Relaxed structures: In0.5Ga0.5P/In0.25Al0.375Ga0.375P on GaAs(001)

Each layer is strained to the substrate's lattice, and an alloy is one quasirandom cell.

A superlattice of the two layers (Al11Ga19In18P48), relaxed in r2SCAN:
96
Lattice="7.9917 0 0 0 7.9917 0 0 0 33.3749" pbc="T T T"
Ga 7.955 4.043 0.619
Ga 4.028 4.032 0.653
Ga 4.037 7.95 0.652
In 7.959 7.957 0.673
P 1.99 4.005 1.885
P 2.117 0.003 2.005
P 5.996 4.105 2.004
P 5.879 7.883 2.125
In 2.043 2.045 3.478
In 5.96 2.037 3.485
In 2.033 5.959 3.483
Ga 5.954 5.953 3.482
P 7.881 5.993 4.834
P 0.008 1.993 4.952
P 4.104 5.886 4.956
P 4 2.113 5.075
Ga 4.038 4.038 6.431
In 7.959 4.032 6.421
In 4.032 7.96 6.428
In 7.95 7.951 6.426
P 2.107 4.107 7.789
P 5.89 4.002 7.903
P 1.994 7.881 7.907
P 5.992 0.007 8.02
In 2.031 2.034 9.255
Ga 5.955 2.039 9.275
Ga 2.036 5.956 9.251
Ga 5.963 5.965 9.263
P 0.003 5.882 10.517
P 7.885 2.117 10.622
P 4 5.993 10.624
P 4.099 1.995 10.729
Ga 4.023 4.027 11.978
Ga 7.953 4.035 11.989
Ga 4.035 7.956 12.002
In 7.961 7.962 11.967
P 2.007 3.999 13.237
P 2.096 0.003 13.333
P 5.97 4.099 13.348
P 5.904 7.887 13.445
In 2.042 2.03 14.823
In 5.952 2.025 14.824
In 2.037 5.967 14.82
Ga 5.951 5.963 14.81
P 7.878 5.902 16.17
P 0.001 2.086 16.299
P 4.109 5.985 16.304
P 3.997 1.991 16.435
Al 7.952 4.034 17.612
Al 4.032 4.026 17.653
Al 4.036 7.947 17.689
In 7.949 7.948 17.662
P 1.987 4.12 18.869
P 6.001 4 19.005
P 2.089 7.867 19.03
P 5.898 7.986 19.168
In 2.008 2.051 20.338
Al 5.982 2.052 20.397
Ga 2.008 5.933 20.385
Al 5.982 5.937 20.402
P 0.003 5.892 21.7
P 3.991 5.877 21.718
P 4.08 2.104 21.783
P 7.907 2.093 21.764
Ga 4.003 4.006 23.161
Ga 7.981 4.006 23.156
In 4.005 7.971 23.16
In 7.981 7.973 23.159
P 2.008 3.995 24.485
P 5.981 4.004 24.502
P 1.995 -0.001 24.676
P 5.995 7.984 24.698
Ga 2.009 2.047 25.894
Al 5.979 2.044 25.895
Ga 2.01 5.944 25.892
Ga 5.981 5.941 25.89
P 3.993 2.013 27.249
P 7.99 2.118 27.179
P 7.982 5.876 27.164
P 4.007 5.975 27.232
Al 4.005 4.006 28.564
Al 7.979 4.008 28.594
Al 4.008 7.977 28.561
In 7.975 7.982 28.562
P 5.972 3.993 29.921
P 2.014 4.08 29.853
P 2.097 7.904 29.944
P 5.889 0.007 30.015
In 2.036 2.025 31.338
Al 5.96 2.028 31.298
Ga 2.038 5.963 31.285
Al 5.966 5.969 31.274
P 0 5.916 32.54
P 4.008 5.979 32.649
P 7.874 2.089 32.668
P 4.12 2.006 32.778
